Relaxed crystal structures

Ce5N4F (C2/m), relaxed in r2SCAN:
{"group": "C2/m", "cell": {"a": 11.973, "b": 3.591, "c": 8.873, "beta": 119.66}, "sites": [["Ce", "2a", 0, 0, 0], ["Ce", "4i", 0.2059, 0, 0.8094], ["Ce", "4i", 0.3954, 0, 0.6098], ["N", "4i", 0.1987, 0, 0.3042], ["N", "4i", 0.3967, 0, 0.0971], ["F", "2c", 0, 0, 0.5]]}

Zr3PbN (Cmcm), relaxed in r2SCAN:
{"group": "Cmcm", "cell": {"a": 3.455, "b": 12.19, "c": 8.978}, "sites": [["Zr", "4c", 0, 0.0407, 0.25], ["Zr", "8f", 0, 0.3829, 0.0426], ["Pb", "4c", 0, 0.7449, 0.25], ["N", "4a", 0, 0, 0]]}

Th4N (Pm-3m), relaxed in r2SCAN:
{"group": "Pm-3m", "cell": {"a": 5.086}, "sites": [["Th", "1a", 0, 0, 0], ["Th", "3c", 0, 0.5, 0.5], ["N", "1b", 0.5, 0.5, 0.5]]}
